Relaxed structures from a DFT study of an O vacancy holding one H in amorphous In-Ga-Zn oxide (In:Ga:Zn = 1:1:2)

They can include metastable forms and reference structures, such as a clean host or a free molecule. Learned potentials proposed many of the starting structures, and made any amorphous part.

A periodic cell (Ga18HIn18O89Zn36, charge +1), relaxed in r2SCAN:
162
Lattice="12.7268 0 0 0 12.7268 0 0 0 12.7268" pbc="T T T"
In 4.503 2.318 0.292
Zn 10.796 9.889 0.435
O 5.996 10.111 0.535
O 3.604 6.221 0.644
O 4.599 0.225 0.69
Ga 10.544 2.405 0.758
Ga 2.216 4.974 0.751
O 11.162 0.489 0.907
Zn 7.849 0.962 0.912
In 5.721 5.819 0.901
O 12.273 8.646 0.976
Zn 0.469 0.354 1.07
O 7.86 4.948 1.106
Ga 9.661 5.51 1.128
Zn 8.075 10.733 1.07
O 1.227 11.383 1.147
O 10.867 4.118 1.467
Zn 2.825 7.924 1.512
O 0.576 2.131 1.752
O 6.494 1.955 1.861
O 10.808 10.752 2.245
O 8.559 12.275 2.227
O 3.805 2.405 2.263
O 5.905 7.612 2.306
Zn 7.068 3.665 2.517
O 1.841 4.633 2.525
O 9.428 6.646 2.549
Ga 10.427 12.614 2.526
O 10.004 1.85 2.633
In 5.447 9.68 2.583
O 3.384 9.786 2.58
Ga 2.238 11.214 2.612
In 12.554 3.893 2.737
O 5.567 4.9 2.844
Zn 7.798 7.551 2.842
Zn 0.046 8.807 2.839
O 8.084 9.504 2.818
In 4.988 0.761 2.875
Zn 2.022 1.837 2.959
O 1.749 7.766 3.142
O 5.799 11.63 3.235
O 2.85 0.03 3.402
Ga 9.883 9.757 3.467
O 12.267 5.801 3.595
In 3.95 3.82 3.811
Ga 10.736 6.723 3.827
O 11.13 8.49 3.879
O 0.961 10.444 3.855
Zn 1.596 6.014 4.03
In 7.656 11.638 4.145
O 11.527 12.725 4.09
Ga 9.212 2.318 4.166
In 5.251 6.692 4.187
O 7.912 3.646 4.323
O 3.559 5.688 4.638
In 2.627 9.106 4.609
O 8.053 0.88 4.742
O 2.516 2.549 4.696
O 12.524 3.25 4.734
O 4.78 8.687 4.742
O 7.259 6.98 4.803
O 5.161 2.191 4.854
Ga 12.5 11.417 4.949
O 9.337 10.669 4.956
Zn 11.905 1.537 5.299
Zn 8.178 5.296 5.333
O 10.057 5.862 5.296
Zn 2.724 12.622 5.386
Zn 6.861 2.303 5.604
O 3.413 10.84 5.604
Zn 11.866 4.946 5.67
Zn 7.487 8.711 5.676
O 6.736 10.465 5.699
O 10.144 2.368 5.769
O 1.111 5.408 5.911
O 0.739 12.652 5.999
Ga 4.989 10.095 6.086
O 11.848 10.136 6.062
In 1.538 3.422 6.253
O 1.698 8.315 6.269
Zn 9.078 0.749 6.413
Zn 4.22 1.952 6.607
H 3.073 0.757 6.701
Ga 0.068 8.818 6.912
Zn 2.168 6.571 7.027
Zn 9.753 6.769 7.036
O 8.822 8.558 7.03
In 9.972 10.335 6.997
O 11.678 7.378 7.074
O 10.321 12.347 7.137
O 7.819 2.003 7.26
O 8.395 5.046 7.316
Zn 9.593 3.473 7.417
O 0.309 2.203 7.469
O 3.314 3.487 7.479
O 4.022 6.476 7.536
O 11.419 4.627 7.567
Ga 0.831 0.469 7.777
O 5.104 9.601 7.852
O 5.262 0.925 8.01
Ga 4.101 4.887 8.411
Ga 7.012 1.034 8.611
Ga 11.874 6.255 8.553
Zn 5.007 7.787 8.565
O 0.277 9.576 8.572
Zn 10.559 0.402 8.798
O 5.809 4.307 8.834
O 1.067 6.536 8.821
O 2.267 0.097 8.941
Ga 7.376 5.298 8.878
O 6.842 7.066 8.861
O 10.217 2.374 8.988
Zn 6.112 10.652 9.016
O 7.455 11.994 8.962
O 9.976 6.89 9.125
In 12.077 3.284 9.152
In 8.48 8.345 9.172
O 9.855 10.035 9.226
O 12.453 12.649 9.218
In 4.173 0.325 9.614
In 1.621 8.438 9.657
Zn 11.612 9.656 10.008
O 11.813 5.202 10.126
O 3.68 8.212 10.072
O 7.189 1.906 10.2
O 1.098 3.34 10.232
O 3.373 5.196 10.157
O 7.17 9.56 10.321
Ga 1.202 12.148 10.311
Zn 5.817 3.223 10.41
O 8.309 4.664 10.408
O 9.74 0.184 10.545
Zn 1.11 5.384 10.518
Zn 9.064 2.12 10.617
Zn 2.957 3.354 10.608
Zn 9.976 5.654 10.688
O 1.906 10.53 10.687
In 8.546 11.216 10.728
O 4.277 1.98 10.835
O 4.847 11.389 10.763
O 0.011 8.299 11.025
Zn 3.697 9.843 11.243
Zn 4.033 6.687 11.327
In 11.5 0.228 11.572
O 11.841 10.863 11.644
O 0.914 0.545 11.759
O 11.54 2.396 11.841
O 5.889 7.005 11.945
Zn 6.544 8.739 11.945
Zn 0.758 2.596 12.086
Zn 7.704 3.952 12.147
O 5.713 3.921 12.325
O 7.399 12.263 12.327
O 0.917 5.733 12.429
O 10.303 6.413 12.426
O 9.063 9.921 12.375
Zn 12.168 7.015 12.457
In 0.867 9.804 12.469
Ga 5.632 11.808 12.465
O 8.86 2.369 12.618
O 2.581 3.355 12.607
O 2.752 8.893 12.636

A periodic cell (Ga18HIn18O89Zn36, charge +1), relaxed in HSE06:
162
Lattice="12.7268 0 0 0 12.7268 0 0 0 12.7268" pbc="T T T"
In 4.464 2.338 0.272
Zn 10.805 9.902 0.436
O 5.982 10.113 0.52
O 3.597 6.212 0.647
O 4.622 0.256 0.653
Ga 2.199 4.978 0.737
Ga 10.535 2.397 0.778
O 11.162 0.478 0.923
Zn 7.854 0.951 0.922
In 5.708 5.808 0.904
O 12.288 8.662 0.973
Zn 0.468 0.36 1.069
O 7.864 4.949 1.099
Ga 9.663 5.505 1.133
Zn 8.079 10.73 1.07
O 1.24 11.393 1.15
O 10.857 4.107 1.488
Zn 2.819 7.92 1.508
O 0.578 2.123 1.773
O 6.53 1.931 1.914
O 8.569 12.26 2.241
O 3.845 2.422 2.263
O 5.888 7.625 2.312
O 10.805 10.748 2.251
Zn 7.082 3.668 2.513
O 1.791 4.644 2.492
Ga 10.43 12.604 2.536
O 10.005 1.836 2.643
O 9.422 6.636 2.551
In 5.433 9.683 2.558
O 3.385 9.794 2.592
Ga 2.24 11.22 2.617
In 12.545 3.891 2.74
In 4.993 0.738 2.811
O 5.588 4.908 2.838
Zn 7.789 7.548 2.842
Zn 0.046 8.803 2.843
O 8.094 9.49 2.801
Zn 2.051 1.876 2.95
O 1.752 7.769 3.148
O 5.814 11.624 3.192
O 2.874 0.04 3.381
Ga 9.876 9.754 3.462
O 12.247 5.785 3.623
Ga 10.725 6.722 3.828
In 4.032 3.79 3.854
O 11.121 8.486 3.863
O 0.966 10.455 3.858
Zn 1.615 5.995 4.011
In 7.648 11.634 4.137
O 11.514 12.707 4.107
Ga 9.204 2.299 4.168
In 5.244 6.704 4.178
O 7.925 3.639 4.328
O 3.586 5.66 4.608
In 2.619 9.11 4.609
O 8.052 0.863 4.744
O 2.534 2.577 4.681
O 12.535 3.244 4.727
O 7.242 6.983 4.799
O 4.745 8.669 4.758
O 5.169 2.226 4.916
O 9.304 10.633 4.958
Ga 12.509 11.417 4.96
Zn 11.905 1.539 5.276
Zn 8.175 5.302 5.334
O 10.044 5.879 5.3
Zn 2.735 12.623 5.372
Zn 6.887 2.306 5.611
O 3.412 10.839 5.597
Zn 11.882 4.956 5.653
Zn 7.498 8.723 5.664
O 6.707 10.459 5.657
O 10.141 2.351 5.764
O 1.133 5.401 5.905
O 0.748 12.653 5.998
Ga 4.976 10.08 6.081
O 11.847 10.136 6.065
In 1.56 3.426 6.236
O 1.69 8.324 6.262
Zn 9.077 0.737 6.409
H 3.05 0.787 6.698
Zn 4.236 1.967 6.659
Ga 0.07 8.823 6.918
Zn 2.156 6.585 7.029
Zn 9.755 6.772 7.038
O 8.815 8.563 7.032
In 9.974 10.321 6.992
O 11.677 7.391 7.083
O 10.276 12.317 7.164
O 7.823 1.977 7.275
O 8.384 5.033 7.319
Zn 9.586 3.46 7.417
O 0.35 2.217 7.461
O 3.306 3.499 7.497
O 11.42 4.636 7.545
O 4.011 6.477 7.543
Ga 0.865 0.484 7.767
O 5.12 9.605 7.845
O 5.263 0.917 8.046
Ga 4.102 4.896 8.416
Ga 11.87 6.256 8.543
Ga 7.016 1.025 8.629
Zn 5 7.793 8.553
O 0.287 9.571 8.575
Zn 10.588 0.397 8.801
O 5.806 4.32 8.843
O 1.056 6.55 8.825
Ga 7.376 5.303 8.882
O 6.844 7.069 8.867
O 2.276 0.101 8.954
O 10.243 2.37 8.988
Zn 6.111 10.645 9.037
O 7.447 11.991 8.991
In 12.088 3.296 9.1
O 9.967 6.893 9.12
In 8.479 8.343 9.161
O 9.852 10.019 9.223
O 12.474 12.651 9.184
In 4.164 0.334 9.634
In 1.609 8.438 9.669
Zn 11.615 9.666 10.005
O 11.8 5.191 10.097
O 3.66 8.216 10.074
O 7.204 1.919 10.2
O 1.071 3.341 10.225
O 3.376 5.195 10.156
O 7.186 9.549 10.324
Ga 1.185 12.151 10.301
Zn 5.819 3.22 10.409
O 8.3 4.679 10.416
O 9.756 0.166 10.546
Zn 1.082 5.383 10.511
Zn 9.083 2.101 10.624
Zn 2.931 3.363 10.594
Zn 9.975 5.661 10.685
O 1.89 10.541 10.689
In 8.556 11.206 10.725
O 4.262 1.996 10.825
O 4.839 11.401 10.763
O 0.014 8.315 11.03
Zn 3.674 9.851 11.238
Zn 4.034 6.688 11.326
In 11.487 0.226 11.599
O 11.849 10.874 11.643
O 0.889 0.542 11.748
O 11.52 2.379 11.873
Zn 6.567 8.729 11.95
O 5.88 7.005 11.973
Zn 0.734 2.592 12.067
Zn 7.706 3.946 12.151
O 5.712 3.905 12.341
O 7.408 12.251 12.33
O 0.919 5.749 12.412
O 10.315 6.395 12.433
O 9.071 9.929 12.372
Zn 12.171 7.032 12.462
In 0.869 9.822 12.472
Ga 5.644 11.809 12.45
O 8.86 2.361 12.628
O 2.56 3.354 12.6
O 2.742 8.917 12.65
